Relaxed point defects in Mg5ZnO6 (C2/m)

Each is one defect in a periodic cell, named by the atoms that it adds and removes. Nearby atoms may have rearranged, and its site needn't be the most stable one. Unless it was free, the lattice is the bulk crystal's, which may come from another functional.

Mg in place of one O atom (Mg41O47Zn8, charge +3, atomic moments summing to 0.3 μB), loosely relaxed in r2SCAN:
96
Lattice="3.4586 0 -9.7303 -10.3287 0 -0.0095 -3.4351 8.9404 -4.8699" pbc="T T T"
O -9.534 7.43 -13.394
O -4.295 7.41 -13.413
Mg -5.846 7.052 -12.32
Mg -8.646 5.931 -12.184
Mg -3.407 5.901 -12.169
Mg -0.973 7.322 -12.238
O -5.171 2.943 -10.941
O -0.006 2.988 -10.93
O -7.787 4.484 -10.944
O -2.61 4.481 -10.944
O -5.142 5.946 -10.919
O -0.008 6.031 -10.933
O -7.821 7.425 -10.946
O -2.563 7.448 -10.945
O -5.142 8.939 -10.856
Mg -4.331 1.499 -9.765
Mg -1.725 3.051 -9.791
Mg 0.838 1.497 -9.746
Mg -6.911 3.001 -9.745
Mg -4.318 4.472 -9.738
Mg 0.841 4.478 -9.733
Mg -6.897 5.912 -9.716
Mg -1.74 5.957 -9.728
Mg -4.306 7.431 -9.703
Mg -9.466 7.374 -9.637
Mg -6.863 8.938 -9.278
O -3.476 0 -8.563
O -8.656 2.994 -8.558
O -3.496 3.005 -8.565
O -11.218 7.456 -8.56
O 1.746 0 -8.504
O -6.099 1.507 -8.525
O -0.86 1.532 -8.547
O -6.02 4.459 -8.536
O -0.866 4.481 -8.528
O -8.632 5.968 -8.51
O -3.475 5.995 -8.527
O -6.058 7.388 -8.487
O -8.642 8.939 -8.517
O -3.473 8.939 -8.506
Mg -5.559 -0.001 -7.459
Mg -2.411 1.887 -7.454
Mg -7.866 1.617 -7.377
Zn 0.011 0.004 -7.31
Mg -5.213 3.007 -7.315
Mg 0.028 3.039 -7.299
Zn -7.75 4.478 -7.313
Zn -2.618 4.579 -7.302
Mg -10.361 5.957 -7.296
Mg -5.191 5.951 -7.29
Mg -2.608 7.453 -7.293
Zn -10.368 8.939 -7.275
Mg -7.786 7.397 -7.231
Zn -5.137 8.939 -7.22
Zn -3.432 0 -6.684
O -4.389 1.513 -6.078
O 0.873 1.494 -6.074
O -6.902 2.908 -6.071
O -1.708 2.993 -6.051
O -9.504 4.459 -6.082
O -4.352 4.453 -6.075
O -6.898 5.952 -6.067
O -1.737 5.993 -6.072
O -9.481 7.42 -6.061
O -4.32 7.419 -6.063
O -12.109 8.938 -6.065
Mg -8.634 2.983 -4.866
Mg -6.053 4.461 -4.872
Mg -0.883 4.466 -4.868
Mg -8.618 5.889 -4.928
Mg -3.476 5.936 -4.877
Mg -11.224 7.437 -4.903
Mg -6.056 7.444 -4.884
Mg -3.509 8.939 -4.92
Mg 1.594 0 -4.795
Mg -0.871 1.508 -4.834
Mg -6.031 1.563 -4.768
Mg -3.463 3.026 -4.847
O -7.782 1.482 -3.69
O -10.368 2.945 -3.665
O -7.759 4.458 -3.666
O -2.585 4.479 -3.667
O -10.388 5.932 -3.702
O -5.222 5.946 -3.69
O -2.624 1.55 -3.619
O -5.198 2.97 -3.641
Mg -9.501 1.485 -2.432
Mg -4.351 1.541 -2.363
Mg -6.926 2.982 -2.426
Mg -1.757 2.988 -2.42
Zn -9.508 4.357 -2.435
Zn -4.316 4.463 -2.448
O -3.501 -0.001 -1.203
O -6.046 1.518 -1.192
O -0.885 1.519 -1.193
Mg -5.19 -0.001 -0.011

Mg in place of one O atom (Mg41O47Zn8, charge +1, atomic moments summing to 0.6 μB), relaxed in r2SCAN:
96
Lattice="3.4586 0 -9.7303 -10.3287 0 -0.0095 -3.4351 8.9404 -4.8699" pbc="T T T"
O -9.615 7.368 -13.443
O -4.268 7.413 -13.384
O -1.601 8.939 -13.346
Mg -10.025 8.939 -12.378
Mg -3.49 5.873 -12.16
Mg -8.597 5.98 -12.166
Mg -5.901 7.362 -12.155
Zn -6.039 4.456 -12.147
Mg -1.085 7.101 -12.141
Zn -3.421 8.937 -12.147
O -5.144 2.943 -10.933
O 0.011 2.953 -10.933
O -2.594 4.448 -10.926
O -7.772 4.463 -10.932
O -5.115 5.93 -10.92
O 0.012 5.958 -10.925
O -7.564 7.304 -10.851
O -2.62 7.371 -10.925
O -5.167 8.939 -10.917
Mg -6.899 3.011 -9.761
Mg -1.692 -0.001 -9.731
Mg -4.315 1.468 -9.709
Mg 0.853 1.499 -9.739
Mg -1.722 2.985 -9.734
Mg -4.291 4.441 -9.72
Mg 0.848 4.49 -9.735
Mg -6.838 5.903 -9.698
Mg -1.733 5.927 -9.687
Mg -9.412 7.448 -9.733
Mg -4.29 7.439 -9.71
Mg -1.717 8.939 -9.748
Mg -6.778 8.939 -9.597
O -6.18 1.571 -8.573
O -8.69 3.047 -8.569
O -3.31 -0.001 -8.539
O -0.832 1.525 -8.513
O -3.453 2.94 -8.519
O -5.994 4.461 -8.522
O -0.855 4.486 -8.527
O -8.616 5.992 -8.524
O -3.45 5.968 -8.513
O -11.186 7.436 -8.542
O -6.006 7.418 -8.488
O -8.544 8.939 -8.54
O -3.397 8.939 -8.537
Mg -2.465 1.577 -7.284
Mg -7.979 1.838 -7.281
Mg -5.161 2.959 -7.296
Mg -0.054 3.065 -7.29
Zn -2.6 4.488 -7.28
Zn -7.741 4.565 -7.306
Mg -10.329 5.986 -7.296
Mg -5.156 5.952 -7.293
Mg -2.567 7.44 -7.311
Mg -7.746 7.452 -7.286
Zn -10.323 8.939 -7.303
Zn -4.474 0.001 -6.971
O 0.815 1.567 -6.056
O -6.882 2.98 -6.065
O -1.679 3.01 -6.05
O -9.487 4.491 -6.067
O -4.336 4.476 -6.063
O -6.882 5.986 -6.072
O -1.708 5.997 -6.063
O -9.454 7.44 -6.07
O -4.314 7.42 -6.094
O -12.079 8.939 -6.062
O -4.128 1.635 -5.98
Mg -3.5 8.939 -5.059
Mg -5.977 1.491 -4.863
Mg -6.045 4.449 -4.875
Mg -11.184 4.497 -4.86
Mg -3.464 5.927 -4.891
Mg -8.616 5.952 -4.875
Mg -6.041 7.44 -4.879
Mg -0.855 1.5 -4.841
Mg -8.626 3.012 -4.826
Mg -3.402 3.037 -4.828
Mg -11.209 7.471 -4.848
O -7.751 1.502 -3.673
O -5.182 2.947 -3.653
O -10.343 2.971 -3.652
O -7.75 4.453 -3.665
O -2.56 4.478 -3.651
O -5.256 5.892 -3.698
O -10.347 5.999 -3.659
O -2.571 1.52 -3.618
Mg -9.46 1.499 -2.451
Zn -1.725 0 -2.432
Mg -4.311 1.487 -2.417
Mg -6.895 2.952 -2.426
Mg -1.722 2.987 -2.423
Zn -4.312 4.375 -2.431
O -3.466 -0.001 -1.172
O -6.019 1.499 -1.201
O -0.879 1.519 -1.224

Zn in place of one O atom (Mg40O47Zn9, charge +4), loosely relaxed in r2SCAN:
96
Lattice="3.4586 0 -9.7303 -10.3287 0 -0.0095 -3.4351 8.9404 -4.8699" pbc="T T T"
O -9.556 7.43 -13.39
O -4.301 7.45 -13.422
Zn -0.844 4.511 -12.171
Mg -8.6 5.959 -12.179
Mg -3.43 5.976 -12.175
Mg -5.98 7.435 -12.181
Zn -3.474 8.936 -12.166
Mg -0.91 7.448 -12.15
Zn -8.619 8.919 -11.303
O 0.049 2.992 -10.952
O -7.784 4.526 -10.975
O -5.141 5.98 -10.962
O -5.154 2.979 -10.933
O -2.597 4.468 -10.944
O 0.012 6.022 -10.925
O -7.678 7.379 -10.933
O -2.577 7.456 -10.932
Mg -4.014 1.683 -10.008
Mg -6.951 3.15 -9.868
Mg -1.636 3.037 -9.767
Mg -4.298 4.502 -9.76
Mg 0.865 4.483 -9.752
Mg -1.739 5.94 -9.754
Mg -4.29 7.448 -9.753
Mg 0.857 1.523 -9.738
Mg -6.866 5.941 -9.743
Mg -9.538 7.343 -9.614
Mg -6.741 8.93 -9.641
Zn -5.164 0.051 -8.657
O -3.328 0.049 -8.593
O -3.512 2.921 -8.557
O -5.99 4.398 -8.555
O -3.455 5.95 -8.552
O 1.805 0.056 -8.533
O -0.854 1.528 -8.546
O -8.547 2.938 -8.54
O -0.827 4.473 -8.547
O -8.607 5.958 -8.533
O -6.021 7.401 -8.545
O -11.219 7.457 -8.484
Mg -2.623 7.372 -7.355
Zn -5.192 8.938 -7.369
Mg -2.544 1.522 -7.314
Mg -0.022 2.997 -7.296
Zn -7.749 4.47 -7.309
Zn -2.564 4.476 -7.315
Mg -10.313 5.911 -7.333
Mg -5.171 5.958 -7.326
Mg -7.712 7.424 -7.324
Mg -7.953 1.518 -7.193
Mg -5.082 3.148 -7.213
O -9.416 7.463 -6.152
O -1.759 0.011 -6.069
O -7.011 0.052 -6.054
O -4.291 1.589 -6.122
O -6.854 2.914 -6.141
O -1.73 2.981 -6.089
O -9.499 4.475 -6.081
O -4.313 4.509 -6.057
O -6.873 5.964 -6.097
O -1.712 5.996 -6.102
O -4.324 7.368 -6.135
O 0.81 1.524 -6.021
Mg -11.02 7.28 -5.055
Mg -3.761 8.849 -5.118
Mg -0.872 1.506 -4.86
Mg -8.656 3.025 -4.856
Mg -3.422 3.044 -4.855
Mg -6.016 4.516 -4.872
Mg -0.869 4.457 -4.872
Mg -8.571 5.931 -4.896
Mg -3.461 5.929 -4.888
Mg -6.073 7.425 -4.885
Mg 1.66 0.006 -4.812
Mg -6.1 1.608 -4.767
O -5.122 0.008 -3.786
O -2.588 1.537 -3.674
O -10.356 2.988 -3.662
O -5.163 3.003 -3.691
O -7.718 4.477 -3.701
O -2.558 4.512 -3.676
O -10.338 6.01 -3.703
O -5.186 6.012 -3.671
O 0.017 0.004 -3.6
O -7.776 1.518 -3.614
Zn -6.79 0.01 -2.53
Mg -4.256 1.54 -2.467
Mg -1.733 3.017 -2.452
Mg -6.855 3.067 -2.499
Zn -9.471 4.514 -2.477
Mg -9.497 1.556 -2.44
O -5.913 1.521 -1.317
O -3.424 0.006 -1.235
O -0.839 1.559 -1.177
O -8.709 0.134 -0.9
Mg -5.087 0.014 -0.052

Zn in place of one O atom (Mg40O47Zn9, charge -2, atomic moments summing to 1.2 μB), relaxed in r2SCAN:
96
Lattice="3.4586 0 -9.7303 -10.3287 0 -0.0095 -3.4351 8.9404 -4.8699" pbc="T T T"
O -9.479 7.266 -13.584
O -4.312 7.42 -13.398
Mg -0.91 7.307 -12.28
Zn -8.426 8.939 -12.273
Mg -3.455 5.938 -12.167
Mg -8.6 6.019 -12.166
Mg -5.981 7.42 -12.147
Zn -3.364 8.939 -12.146
Zn -10.207 8.939 -11.05
O -5.132 3.006 -10.965
O 0.026 2.92 -10.933
O -7.766 4.441 -10.94
O -2.594 4.453 -10.923
O 0.018 5.84 -10.941
O -5.111 5.933 -10.938
O -7.551 7.263 -10.868
O -2.664 7.35 -10.945
O -5.171 8.939 -10.934
Mg -4.306 1.504 -9.766
Mg 0.856 1.467 -9.756
Mg -6.878 3.03 -9.796
Mg -6.915 8.939 -9.778
Mg -6.851 -0.001 -9.677
Mg -1.713 -0.001 -9.729
Mg -1.713 2.984 -9.732
Mg 0.863 4.435 -9.743
Mg -4.281 4.465 -9.726
Mg -6.82 5.904 -9.716
Mg -1.702 5.965 -9.738
Mg -4.314 7.448 -9.734
Mg -9.366 7.335 -9.642
O -6.044 1.673 -8.714
O -3.373 -0.001 -8.562
O 1.681 -0.001 -8.643
O -8.656 2.992 -8.572
O -0.877 1.518 -8.528
O -3.433 2.964 -8.538
O -5.978 4.496 -8.539
O -0.826 4.454 -8.542
O -8.593 5.932 -8.486
O -3.45 5.971 -8.525
O -6.006 7.423 -8.506
O -11.221 7.349 -8.433
O -8.491 8.939 -8.434
Mg -7.803 1.632 -7.419
Mg -2.546 1.519 -7.277
Mg -5.166 2.921 -7.297
Mg -0.021 3 -7.297
Zn -7.729 4.499 -7.291
Zn -2.58 4.465 -7.313
Mg -10.332 5.938 -7.281
Mg -5.152 5.961 -7.306
Mg -2.583 7.436 -7.279
Mg -7.717 7.459 -7.277
Zn -5.157 8.939 -7.3
O 0.77 1.59 -6.075
O -1.677 3.006 -6.069
O -6.877 3.099 -6.081
O -9.49 4.486 -6.062
O -4.331 4.498 -6.07
O -1.697 5.933 -6.095
O -6.869 6.019 -6.072
O -9.451 7.42 -6.069
O -4.3 7.425 -6.105
O -4.116 1.675 -5.998
Mg -0.879 1.49 -4.865
Mg -8.597 2.974 -4.877
Mg -11.175 4.474 -4.865
Mg -6.031 4.504 -4.882
Mg -3.442 5.908 -4.927
Mg -8.607 5.955 -4.871
Mg -11.199 7.436 -4.906
Mg -6.038 7.471 -4.896
Mg 1.66 0 -4.817
Mg -5.932 1.604 -4.773
Mg -3.385 3.034 -4.847
O 0.018 -0.001 -3.661
O -10.344 2.968 -3.664
O -2.542 4.443 -3.669
O -7.72 4.485 -3.682
O -5.221 5.947 -3.702
O -10.327 5.975 -3.677
O -2.571 1.515 -3.637
O -7.786 1.589 -3.563
O -5.158 3.006 -3.616
Zn -6.887 0 -2.5
Zn -9.474 4.476 -2.45
Mg -9.477 1.503 -2.419
Mg -4.282 1.479 -2.408
Mg -6.897 3.002 -2.411
Mg -1.717 2.977 -2.436
Zn -4.289 4.439 -2.423
O -8.632 -0.001 -1.209
O -3.488 -0.001 -1.187
O -6.016 1.519 -1.2
O -0.864 1.514 -1.235

Zn in place of one O atom (Mg40O47Zn9, charge -4), loosely relaxed in r2SCAN:
96
Lattice="3.4586 0 -9.7303 -10.3287 0 -0.0095 -3.4351 8.9404 -4.8699" pbc="T T T"
O -9.499 7.147 -13.483
O -6.577 8.839 -13.499
O -4.281 7.346 -13.428
O -1.861 8.815 -13.403
Zn -0.848 4.481 -12.164
Mg -8.602 5.932 -12.198
Mg -3.42 5.969 -12.165
Mg -5.977 7.442 -12.215
Mg -0.798 7.504 -12.179
Zn -8.583 8.857 -12.158
Zn -3.468 8.919 -12.181
O -5.093 3.091 -11.102
O 0.035 2.968 -10.955
O -7.778 4.498 -10.955
O -5.139 6.029 -10.959
O 0.028 5.966 -10.952
O -7.71 7.416 -10.956
O -2.581 4.487 -10.938
O -2.586 7.401 -10.924
O -5.163 8.934 -10.937
O -10.501 8.845 -10.707
Mg -4.125 1.42 -9.801
Mg -6.867 3.088 -9.8
Mg -6.881 6.009 -9.76
Mg 0.955 1.479 -9.697
Mg -1.639 3.006 -9.742
Mg -4.293 4.429 -9.725
Mg -9.464 4.507 -9.745
Mg -1.716 5.951 -9.749
Mg -9.487 7.451 -9.731
Mg -4.299 7.456 -9.748
Mg -1.767 8.918 -9.653
O -8.79 3.062 -8.556
O -0.799 4.519 -8.563
O -5.966 4.705 -8.596
O -8.601 6.012 -8.567
Zn -5.998 1.474 -8.49
O -0.834 1.519 -8.539
O -3.236 3.081 -8.521
O -3.454 6.01 -8.547
O -11.202 7.343 -8.53
O -6.03 7.495 -8.55
O -8.563 8.935 -8.538
O -3.423 8.923 -8.547
Zn -7.609 4.26 -7.362
Zn -10.3 8.906 -7.362
Mg -2.638 1.467 -7.335
Mg -0.02 2.991 -7.296
Zn -2.504 4.484 -7.315
Mg -10.279 5.942 -7.316
Mg -5.16 5.999 -7.324
Mg -7.731 7.417 -7.33
Mg -2.553 7.391 -7.332
Mg -7.842 1.442 -7.158
Mg -5.026 3.046 -7.201
O -11.99 8.806 -6.247
O -1.663 2.966 -6.052
O -9.495 4.47 -6.061
O -1.688 5.927 -6.094
O -6.852 5.983 -6.102
O -9.406 7.388 -6.119
O -4.29 7.381 -6.103
O -6.899 8.92 -6.097
O 0.832 1.521 -6.02
O -4.327 4.496 -6.037
O -4.136 1.601 -5.886
O -6.934 3.039 -5.838
Mg -6.01 1.457 -4.951
Mg -3.433 0.034 -4.875
Mg -0.866 1.484 -4.861
Mg -11.169 4.465 -4.884
Mg -8.59 5.93 -4.916
Mg -3.451 5.868 -4.898
Mg -6.044 7.407 -4.879
Mg -11.194 7.492 -4.852
Mg -3.459 8.785 -4.919
Mg -8.502 8.911 -4.912
Mg -8.629 3.003 -4.81
Mg -3.393 3.007 -4.815
Mg -6.034 4.484 -4.835
O -2.579 1.515 -3.651
O -10.349 2.959 -3.675
O -2.528 4.406 -3.671
O -7.713 4.521 -3.668
O -5.183 5.944 -3.665
O -10.336 5.954 -3.681
O -7.775 1.517 -3.627
O -5.158 2.976 -3.628
Mg -6.865 2.991 -2.474
Zn -9.447 4.511 -2.473
Zn -1.725 0.019 -2.45
Mg -9.448 1.488 -2.362
Mg -4.285 1.495 -2.449
Mg -1.721 2.972 -2.446
O -0.925 1.511 -1.328
O -5.949 1.531 -1.24

Zn in place of one O atom (Mg40O47Zn9, charge +3, atomic moments summing to 0.6 μB), loosely relaxed in r2SCAN:
96
Lattice="3.4586 0 -9.7303 -10.3287 0 -0.0095 -3.4351 8.9404 -4.8699" pbc="T T T"
O -4.315 7.447 -13.416
O -9.487 7.48 -13.425
Zn -0.843 4.506 -12.17
Mg -8.593 5.965 -12.18
Mg -3.429 5.977 -12.174
Mg -5.993 7.437 -12.178
Mg -0.883 7.451 -12.166
Zn -3.461 8.937 -12.165
Zn -8.589 8.902 -11.437
O -7.771 4.509 -10.961
O -5.138 5.977 -10.955
O -5.141 2.984 -10.943
O 0.049 2.99 -10.947
O -2.591 4.472 -10.944
O 0.025 6.019 -10.936
O -7.679 7.372 -10.911
O -2.57 7.449 -10.939
Mg -4.006 1.691 -9.997
Mg -1.634 3.042 -9.755
Mg -6.929 3.104 -9.838
Mg -9.454 4.484 -9.754
Mg -4.287 4.504 -9.753
Mg -4.288 7.448 -9.753
Mg 0.847 1.514 -9.737
Mg -6.863 5.935 -9.734
Mg -1.725 5.948 -9.75
Mg -9.517 7.371 -9.63
Mg -6.771 8.937 -9.649
Zn -5.354 0.34 -8.72
O -3.422 0.05 -8.598
O -3.465 2.948 -8.555
O -3.446 5.96 -8.55
O 1.772 0.028 -8.544
O -0.864 1.519 -8.544
O -8.559 2.932 -8.535
O -5.983 4.404 -8.55
O -0.814 4.477 -8.541
O -8.608 5.96 -8.526
O -11.213 7.448 -8.496
O -6.022 7.405 -8.542
Zn -10.254 8.939 -7.367
Zn -5.198 8.938 -7.381
Mg -2.552 1.518 -7.311
Mg -0.011 2.989 -7.291
Zn -7.748 4.464 -7.304
Zn -2.56 4.477 -7.309
Mg -10.321 5.932 -7.31
Mg -5.168 5.946 -7.327
Mg -7.726 7.427 -7.316
Mg -2.604 7.395 -7.342
Mg -7.892 1.496 -7.215
Mg -5.088 3.088 -7.23
O -1.762 0.006 -6.072
O -4.265 1.565 -6.063
O -6.851 2.916 -6.118
O -1.717 2.98 -6.08
O -9.496 4.471 -6.077
O -4.314 4.491 -6.064
O -6.881 5.961 -6.094
O -1.71 5.998 -6.086
O -4.335 7.358 -6.146
O -9.446 7.459 -6.116
O -6.87 8.939 -6.098
O -6.974 0.019 -6.028
O 0.834 1.515 -6.035
Mg -3.785 8.842 -5.14
Mg -11.106 7.364 -4.96
Mg -0.864 1.504 -4.867
Mg -8.637 3.013 -4.862
Mg -3.422 3.033 -4.854
Mg -6.015 4.5 -4.879
Mg -0.863 4.469 -4.869
Mg -8.597 5.938 -4.889
Mg -3.453 5.936 -4.888
Mg -6.084 7.42 -4.884
Mg 1.679 0.001 -4.827
Mg -6.07 1.567 -4.778
O -5.119 0 -3.735
O -2.583 1.533 -3.665
O -10.348 2.982 -3.664
O -5.161 2.997 -3.683
O -7.714 4.479 -3.698
O -2.556 4.51 -3.674
O -10.341 6.006 -3.687
O -5.179 6.009 -3.676
O 0.016 0.003 -3.628
O -7.764 1.515 -3.625
Mg -4.262 1.528 -2.458
Mg -6.852 3.058 -2.502
Zn -9.47 4.509 -2.473
Mg -9.486 1.537 -2.445
Mg -1.727 3.013 -2.447
O -5.909 1.532 -1.304
O -0.855 1.552 -1.198
O -8.705 0.1 -1.025
Mg -5.117 0.007 -0.041

Zn in place of one O atom (Mg40O47Zn9, charge +1, atomic moments summing to 0.7 μB), loosely relaxed in r2SCAN:
96
Lattice="3.4586 0 -9.7303 -10.3287 0 -0.0095 -3.4351 8.9404 -4.8699" pbc="T T T"
O -9.489 7.391 -13.45
O -6.744 8.927 -13.464
O -4.274 7.416 -13.409
Zn -0.847 4.476 -12.169
Mg -8.6 5.927 -12.193
Mg -3.412 5.962 -12.169
Mg -5.96 7.421 -12.195
Mg -0.832 7.465 -12.175
Zn -3.47 8.923 -12.167
Zn -8.428 8.761 -11.99
O -5.11 2.959 -10.963
O -7.772 4.488 -10.952
O -5.131 5.969 -10.952
O 0.043 2.97 -10.943
O -2.587 4.468 -10.94
O 0.03 5.99 -10.943
O -7.692 7.384 -10.92
O -2.567 7.438 -10.946
O -10.409 8.939 -10.898
O -5.188 8.932 -10.941
Mg -4.077 1.485 -9.908
Mg -1.666 3.009 -9.751
Mg -6.934 3.086 -9.829
Mg -4.286 4.464 -9.751
Mg -1.713 5.95 -9.751
Mg 0.88 1.49 -9.739
Mg 0.859 4.487 -9.733
Mg -6.867 5.955 -9.739
Mg -9.484 7.444 -9.716
Mg -4.291 7.453 -9.746
Mg -1.734 8.929 -9.703
O -8.561 8.935 -8.565
O 1.78 0.019 -8.542
O -0.848 1.516 -8.532
O -3.462 2.944 -8.546
O -8.645 2.974 -8.521
O -5.977 4.481 -8.539
O -0.832 4.48 -8.542
O -8.612 5.979 -8.54
O -3.441 5.965 -8.541
O -11.198 7.422 -8.53
O -6.028 7.43 -8.546
O -3.41 8.928 -8.526
Zn -5.939 1.296 -8.411
Zn -10.293 8.922 -7.357
Mg -2.585 1.49 -7.314
Mg -0.04 3.005 -7.294
Zn -7.747 4.475 -7.315
Zn -2.535 4.498 -7.3
Mg -10.313 5.966 -7.302
Mg -5.163 5.987 -7.323
Mg -7.737 7.441 -7.319
Mg -2.562 7.417 -7.33
Zn -5.178 8.939 -7.35
Mg -7.969 1.519 -7.183
Mg -5.051 3.152 -7.183
O -6.866 2.952 -6.108
O -1.713 2.98 -6.079
O -9.493 4.471 -6.071
O -6.871 5.972 -6.088
O -1.693 5.991 -6.077
O -9.441 7.439 -6.101
O -4.312 7.375 -6.127
O -6.881 8.93 -6.082
O 0.811 1.525 -6.025
O -4.228 1.563 -6.01
O -4.306 4.518 -6.04
Mg -3.574 8.788 -5.07
Mg -6.016 1.478 -4.9
Mg -0.87 1.486 -4.863
Mg -11.182 4.481 -4.877
Mg -6.024 4.494 -4.856
Mg -8.606 5.949 -4.89
Mg -3.433 5.924 -4.868
Mg -6.042 7.433 -4.877
Mg -11.185 7.479 -4.871
Mg -8.546 8.924 -4.896
Mg -3.408 0.015 -4.839
Mg -8.625 3.012 -4.843
Mg -3.416 3.006 -4.842
O -7.755 1.515 -3.664
O -2.582 1.516 -3.659
O -10.343 2.969 -3.661
O -5.171 2.976 -3.683
O -7.714 4.475 -3.686
O -2.546 4.46 -3.667
O -10.336 5.987 -3.672
O -5.176 5.988 -3.665
Mg -4.287 1.504 -2.455
Mg -6.857 2.999 -2.484
Zn -9.459 4.48 -2.46
Mg -9.467 1.502 -2.443
Mg -1.725 2.978 -2.445
O -5.941 1.521 -1.265
O -8.643 0.02 -1.19
O -0.866 1.5 -1.238

Zn in place of one O atom (Mg40O47Zn9, charge -1, atomic moments summing to 0.6 μB), loosely relaxed in r2SCAN:
96
Lattice="3.4586 0 -9.7303 -10.3287 0 -0.0095 -3.4351 8.9404 -4.8699" pbc="T T T"
Mg -10.294 8.939 -14.556
Mg -5.147 8.939 -14.6
O -9.502 7.274 -13.561
O -1.767 8.939 -13.516
O -4.309 7.412 -13.402
Mg -0.958 7.346 -12.316
Zn -0.835 4.465 -12.154
Mg -3.456 5.935 -12.172
Mg -8.597 6.022 -12.168
Zn -3.401 8.935 -12.157
Mg -5.979 7.411 -12.146
Zn -10.158 8.939 -11.09
O -5.131 3.001 -10.965
O -2.636 7.366 -10.954
O 0.023 2.963 -10.934
O -7.774 4.455 -10.942
O -2.585 4.467 -10.927
O -5.111 5.937 -10.937
O 0.025 5.999 -10.934
O -7.572 7.276 -10.858
O -5.173 8.939 -10.935
Mg -4.309 1.508 -9.765
Mg 0.848 1.479 -9.77
Mg -6.882 3.033 -9.796
Mg -6.902 8.939 -9.765
Mg -1.713 2.995 -9.731
Mg -4.283 4.466 -9.723
Mg 0.866 4.464 -9.739
Mg -6.823 5.905 -9.712
Mg -1.708 5.971 -9.732
Mg -4.308 7.45 -9.733
Mg -1.769 8.939 -9.692
Mg -9.349 7.378 -9.589
O -6.067 1.665 -8.693
O -3.362 -0.001 -8.567
O -8.656 2.994 -8.571
O -0.873 1.524 -8.531
O -3.437 2.962 -8.536
O -5.985 4.485 -8.527
O -0.824 4.47 -8.547
O -8.594 5.941 -8.486
O -3.45 5.974 -8.526
O -11.205 7.374 -8.456
O -6.007 7.422 -8.507
Mg -7.85 1.591 -7.457
Zn -4.94 0.004 -7.422
Mg -2.542 1.527 -7.276
Mg -5.162 2.918 -7.299
Mg -0.021 3.003 -7.302
Zn -7.728 4.474 -7.295
Zn -2.583 4.467 -7.313
Mg -10.328 5.94 -7.282
Mg -5.153 5.955 -7.305
Mg -7.71 7.446 -7.269
Mg -2.583 7.436 -7.284
Zn -5.152 8.939 -7.303
O 0.799 1.57 -6.085
O -6.869 2.94 -6.075
O -1.675 3.002 -6.068
O -9.479 4.471 -6.068
O -4.339 4.484 -6.072
O -1.696 5.939 -6.094
O -6.871 5.976 -6.075
O -9.451 7.417 -6.071
O -4.301 7.422 -6.102
O -6.925 8.939 -6.059
O -4.135 1.663 -5.988
Mg -0.873 1.489 -4.864
Mg -8.603 2.967 -4.873
Mg -11.177 4.473 -4.863
Mg -6.028 4.474 -4.879
Mg -8.608 5.944 -4.873
Mg -3.447 5.905 -4.926
Mg -11.203 7.432 -4.904
Mg -6.046 7.459 -4.91
Mg -3.388 3.034 -4.843
Mg -5.913 1.561 -4.721
O 0.025 -0.001 -3.664
O -10.344 2.966 -3.666
O -7.718 4.468 -3.688
O -2.55 4.454 -3.656
O -5.222 5.943 -3.701
O -10.331 5.977 -3.676
O -5.057 -0.001 -3.552
O -2.572 1.516 -3.638
O -7.771 1.567 -3.588
O -5.158 2.998 -3.616
Zn -6.892 0.005 -2.457
Zn -9.477 4.474 -2.451
Mg -9.477 1.503 -2.424
Mg -4.274 1.493 -2.399
Mg -6.893 3 -2.413
Mg -1.718 2.983 -2.435
O -8.639 0 -1.204
O -6.014 1.524 -1.2
O -0.866 1.517 -1.232
